Relaxed structures from a DFT study of CpH adsorbed on Al/Sc-terminated Al3Sc(111)

They can include metastable forms and reference structures, such as a clean host or a free molecule. Learned potentials proposed many of the starting structures, and made any amorphous part.

A slab (Al48C5H6Sc16), relaxed in rev-vdW-DF2 with the first 32 atoms held:
75
Lattice="11.5808 0 0 -5.7904 10.0292 0 0 0 25" pbc="T T F"
Sc 0 0 6
Al 2.895 0 6
Sc 5.79 0 6
Al 8.686 0 6
Al -1.448 2.507 6
Al 1.448 2.507 6
Al 4.343 2.507 6
Al 7.238 2.507 6
Sc -2.895 5.015 6
Al 0 5.015 6
Sc 2.895 5.015 6
Al 5.79 5.015 6
Al -4.343 7.522 6
Al -1.448 7.522 6
Al 1.448 7.522 6
Al 4.343 7.522 6
Al 1.448 0.836 8.364
Al 4.343 0.836 8.364
Al 7.238 0.836 8.364
Al 10.133 0.836 8.364
Sc 0 3.343 8.364
Al 2.895 3.343 8.364
Sc 5.79 3.343 8.364
Al 8.686 3.343 8.364
Al -1.448 5.85 8.364
Al 1.448 5.85 8.364
Al 4.343 5.85 8.364
Al 7.238 5.85 8.364
Sc -2.895 8.358 8.364
Al 0 8.358 8.364
Sc 2.895 8.358 8.364
Al 5.79 8.358 8.364
Al 0.004 1.694 10.743
Sc 2.894 1.679 10.727
Al 5.777 1.678 10.735
Sc 8.678 1.677 10.748
Al 4.334 4.172 10.732
Sc 0.003 6.692 10.706
Sc 5.787 6.679 10.75
Al -4.328 9.193 10.739
Al -1.462 4.193 10.77
Al 1.386 4.156 10.769
Al -2.892 6.677 10.773
Al 2.892 6.718 10.759
Al -1.499 9.162 10.767
Al 1.469 9.182 10.759
Al 4.304 9.174 10.77
Al 7.178 4.147 10.853
Sc 2.872 5.014 13.028
Sc -0.011 10.015 13.031
Sc 0.003 0.004 13.051
Al -1.318 2.502 13.08
Al -4.29 7.643 13.076
Al 4.392 2.543 13.178
Al -0.01 4.991 13.202
Al -1.465 7.534 13.212
Al 4.292 7.531 13.245
Al 2.87 9.979 13.242
Al 7.26 2.416 13.298
Al 1.453 2.514 13.268
Sc 8.579 4.956 13.26
Al 5.716 5.067 13.288
Al 1.437 7.525 13.26
Al -2.891 10.026 13.258
C 7.983 3.272 15.329
C 6.771 5.262 15.324
H 5.751 3.28 15.465
C 8.899 4.38 15.619
C 8.176 5.569 15.614
H 8.312 2.279 15.666
H 6.042 6.011 15.662
C 6.638 3.819 15.829
H -1.624 4.274 15.852
H -3.016 6.558 15.85
H 6.613 3.805 16.939

A slab (Al48C5H6Sc16), relaxed in rev-vdW-DF2 with the first 32 atoms held:
75
Lattice="11.5808 0 0 -5.7904 10.0292 0 0 0 25" pbc="T T F"
Sc 0 0 6
Al 2.895 0 6
Sc 5.79 0 6
Al 8.686 0 6
Al -1.448 2.507 6
Al 1.448 2.507 6
Al 4.343 2.507 6
Al 7.238 2.507 6
Sc -2.895 5.015 6
Al 0 5.015 6
Sc 2.895 5.015 6
Al 5.79 5.015 6
Al -4.343 7.522 6
Al -1.448 7.522 6
Al 1.448 7.522 6
Al 4.343 7.522 6
Al 1.448 0.836 8.364
Al 4.343 0.836 8.364
Al 7.238 0.836 8.364
Al 10.133 0.836 8.364
Sc 0 3.343 8.364
Al 2.895 3.343 8.364
Sc 5.79 3.343 8.364
Al 8.686 3.343 8.364
Al -1.448 5.85 8.364
Al 1.448 5.85 8.364
Al 4.343 5.85 8.364
Al 7.238 5.85 8.364
Sc -2.895 8.358 8.364
Al 0 8.358 8.364
Sc 2.895 8.358 8.364
Al 5.79 8.358 8.364
Al 0.011 1.689 10.739
Sc 2.89 1.666 10.727
Al 5.771 1.691 10.742
Al 1.426 4.174 10.742
Al 4.35 4.174 10.735
Sc 0.006 6.709 10.69
Sc 5.779 6.708 10.688
Sc 8.684 1.693 10.803
Al -1.429 4.174 10.829
Al 7.209 4.171 10.834
Al -2.897 6.672 10.801
Al 2.893 6.741 10.759
Al -4.309 9.164 10.752
Al -1.493 9.162 10.76
Al 1.468 9.195 10.752
Al 4.315 9.193 10.753
Sc 2.89 5.012 13.035
Sc -5.777 10.005 13.026
Sc -0.019 10.006 13.027
Al 0.078 5.045 13.094
Al 5.691 5.043 13.089
Al 1.449 2.493 13.211
Al 4.341 2.5 13.211
Al -4.321 7.522 13.198
Al -1.469 7.514 13.208
Al -2.902 9.969 13.239
Al 2.887 9.976 13.202
Al -1.311 2.511 13.289
Al 7.098 2.503 13.297
Sc 8.683 4.875 13.285
Al 1.458 7.539 13.257
Al 4.327 7.531 13.257
C -1.73 3.428 15.331
C 7.523 3.442 15.334
H 8.677 1.53 15.392
C -2.19 4.788 15.637
C 7.999 4.795 15.639
H -0.716 3.183 15.671
H 6.506 3.207 15.675
C 8.683 2.556 15.801
H -1.542 5.625 15.89
H 7.36 5.641 15.888
H 8.682 2.468 16.908

A slab (Al48C5H6Sc16), relaxed in rev-vdW-DF2 with the first 32 atoms held:
75
Lattice="11.5808 0 0 -5.7904 10.0292 0 0 0 25" pbc="T T F"
Sc 0 0 6
Al 2.895 0 6
Sc 5.79 0 6
Al 8.686 0 6
Al -1.448 2.507 6
Al 1.448 2.507 6
Al 4.343 2.507 6
Al 7.238 2.507 6
Sc -2.895 5.015 6
Al 0 5.015 6
Sc 2.895 5.015 6
Al 5.79 5.015 6
Al -4.343 7.522 6
Al -1.448 7.522 6
Al 1.448 7.522 6
Al 4.343 7.522 6
Al 1.448 0.836 8.364
Al 4.343 0.836 8.364
Al 7.238 0.836 8.364
Al 10.133 0.836 8.364
Sc 0 3.343 8.364
Al 2.895 3.343 8.364
Sc 5.79 3.343 8.364
Al 8.686 3.343 8.364
Al -1.448 5.85 8.364
Al 1.448 5.85 8.364
Al 4.343 5.85 8.364
Al 7.238 5.85 8.364
Sc -2.895 8.358 8.364
Al 0 8.358 8.364
Sc 2.895 8.358 8.364
Al 5.79 8.358 8.364
Sc 2.899 1.679 10.723
Sc 8.683 1.673 10.721
Al 1.415 4.178 10.742
Al -2.888 6.69 10.735
Sc -0.01 6.697 10.731
Al 2.88 6.711 10.738
Sc 5.789 6.687 10.737
Al -1.45 9.191 10.733
Al 0.004 1.656 10.784
Al 5.79 1.705 10.763
Al -1.407 4.153 10.756
Al 4.373 4.163 10.768
Al 7.207 4.165 10.76
Al 1.497 9.173 10.765
Al 4.355 9.203 10.784
Al -4.301 9.167 10.857
Sc 5.804 0.002 13.031
Sc 2.881 5.021 13.041
Sc 8.69 4.999 13.028
Al 1.403 2.629 13.081
Al 4.201 7.506 13.067
Al 2.959 0.056 13.217
Al -1.43 2.563 13.169
Al -1.506 7.553 13.198
Al 2.889 9.996 13.229
Al 4.365 2.52 13.265
Al 7.238 2.5 13.272
Al -0.015 5.015 13.256
Al 5.792 4.973 13.267
Al 7.21 7.428 13.276
Al 1.436 7.54 13.261
Sc -5.693 9.978 13.296
C -4.703 8.504 15.132
C -4.133 9.915 15.135
H 2.649 0.067 15.577
C 0.573 0.739 15.61
H -3.984 7.786 15.555
H 4.772 7.889 15.567
C 11.007 0.013 15.843
H 0.67 1.816 15.754
C 5.559 8.569 15.935
H 10.078 0.442 16.222
H 5.718 8.304 17.004

A slab (Al48C5H6Sc16), relaxed in rev-vdW-DF2 with the first 32 atoms held:
75
Lattice="11.5808 0 0 -5.7904 10.0292 0 0 0 25" pbc="T T F"
Sc 0 0 6
Al 2.895 0 6
Sc 5.79 0 6
Al 8.686 0 6
Al -1.448 2.507 6
Al 1.448 2.507 6
Al 4.343 2.507 6
Al 7.238 2.507 6
Sc -2.895 5.015 6
Al 0 5.015 6
Sc 2.895 5.015 6
Al 5.79 5.015 6
Al -4.343 7.522 6
Al -1.448 7.522 6
Al 1.448 7.522 6
Al 4.343 7.522 6
Al 1.448 0.836 8.364
Al 4.343 0.836 8.364
Al 7.238 0.836 8.364
Al 10.133 0.836 8.364
Sc 0 3.343 8.364
Al 2.895 3.343 8.364
Sc 5.79 3.343 8.364
Al 8.686 3.343 8.364
Al -1.448 5.85 8.364
Al 1.448 5.85 8.364
Al 4.343 5.85 8.364
Al 7.238 5.85 8.364
Sc -2.895 8.358 8.364
Al 0 8.358 8.364
Sc 2.895 8.358 8.364
Al 5.79 8.358 8.364
Al -0.02 1.691 10.742
Al 5.8 1.689 10.739
Sc 8.679 1.667 10.727
Al -1.441 4.174 10.736
Al 7.215 4.175 10.743
Sc -0.012 6.708 10.688
Sc 5.796 6.709 10.69
Sc 2.893 1.693 10.803
Al 1.418 4.171 10.834
Al 4.36 4.175 10.829
Al -2.898 6.741 10.759
Al 2.892 6.672 10.801
Al -4.323 9.195 10.751
Al -1.477 9.193 10.753
Al 1.48 9.165 10.752
Al 4.296 9.162 10.76
Sc 8.679 5.013 13.036
Sc 0.011 10.007 13.027
Sc 5.77 10.005 13.026
Al -0.1 5.043 13.089
Al 5.867 5.046 13.095
Al 7.238 2.494 13.212
Al 10.129 2.5 13.211
Al 1.468 7.523 13.199
Al 4.32 7.515 13.209
Al -2.906 9.976 13.202
Al 2.887 9.97 13.239
Al 1.306 2.501 13.298
Al 4.478 2.515 13.29
Sc 2.889 4.875 13.287
Al -4.334 7.539 13.258
Al -1.464 7.531 13.256
C 1.726 3.431 15.336
C 4.054 3.442 15.333
H 2.9 1.532 15.394
C 2.188 4.789 15.64
C 3.58 4.797 15.639
H 0.712 3.185 15.677
H 5.071 3.207 15.673
C 2.896 2.557 15.803
H 1.54 5.628 15.888
H 4.218 5.641 15.892
H 2.897 2.47 16.911

A slab (Al48C5H6Sc16), relaxed in rev-vdW-DF2 with the first 32 atoms held:
75
Lattice="11.5808 0 0 -5.7904 10.0292 0 0 0 25" pbc="T T F"
Sc 0 0 6
Al 2.895 0 6
Sc 5.79 0 6
Al 8.686 0 6
Al -1.448 2.507 6
Al 1.448 2.507 6
Al 4.343 2.507 6
Al 7.238 2.507 6
Sc -2.895 5.015 6
Al 0 5.015 6
Sc 2.895 5.015 6
Al 5.79 5.015 6
Al -4.343 7.522 6
Al -1.448 7.522 6
Al 1.448 7.522 6
Al 4.343 7.522 6
Al 1.448 0.836 8.364
Al 4.343 0.836 8.364
Al 7.238 0.836 8.364
Al 10.133 0.836 8.364
Sc 0 3.343 8.364
Al 2.895 3.343 8.364
Sc 5.79 3.343 8.364
Al 8.686 3.343 8.364
Al -1.448 5.85 8.364
Al 1.448 5.85 8.364
Al 4.343 5.85 8.364
Al 7.238 5.85 8.364
Sc -2.895 8.358 8.364
Al 0 8.358 8.364
Sc 2.895 8.358 8.364
Al 5.79 8.358 8.364
Sc 2.887 1.687 10.732
Sc 8.665 1.677 10.701
Al -1.439 4.165 10.748
Sc -0.005 6.673 10.744
Al -1.43 9.187 10.705
Al 1.479 9.167 10.747
Al -0.007 1.694 10.81
Al 5.787 1.721 10.764
Al 1.417 4.172 10.752
Al 4.365 4.17 10.774
Al 7.199 4.18 10.771
Al -2.887 6.724 10.754
Al 2.89 6.713 10.751
Sc 5.798 6.703 10.765
Al -4.338 9.19 10.782
Al 4.337 9.209 10.77
Sc -2.906 5.035 13.044
Al -2.762 9.96 12.975
Sc 0.029 10.024 13.029
Al 10.086 2.568 13.114
Sc 2.874 4.989 13.052
Al 4.216 7.496 13.121
Al 2.86 9.993 13.138
Sc -5.754 10.022 13.229
Al 1.45 2.478 13.338
Al 4.366 2.527 13.273
Al 7.222 2.522 13.269
Al 0 4.938 13.263
Al 5.783 5.007 13.287
Al -1.453 7.515 13.253
Al 1.449 7.525 13.265
Al -4.29 7.57 13.311
C 0.96 1.159 15.286
C -4.891 8.806 15.306
H -2.958 9.946 15.289
C 11.17 0.7 15.535
C 5.349 9.334 15.548
H 1.22 2.122 15.749
C -3.978 9.977 15.712
H 10.324 1.347 15.763
H 6.903 7.825 15.753
H 4.471 8.729 15.771
H -3.849 9.982 16.817
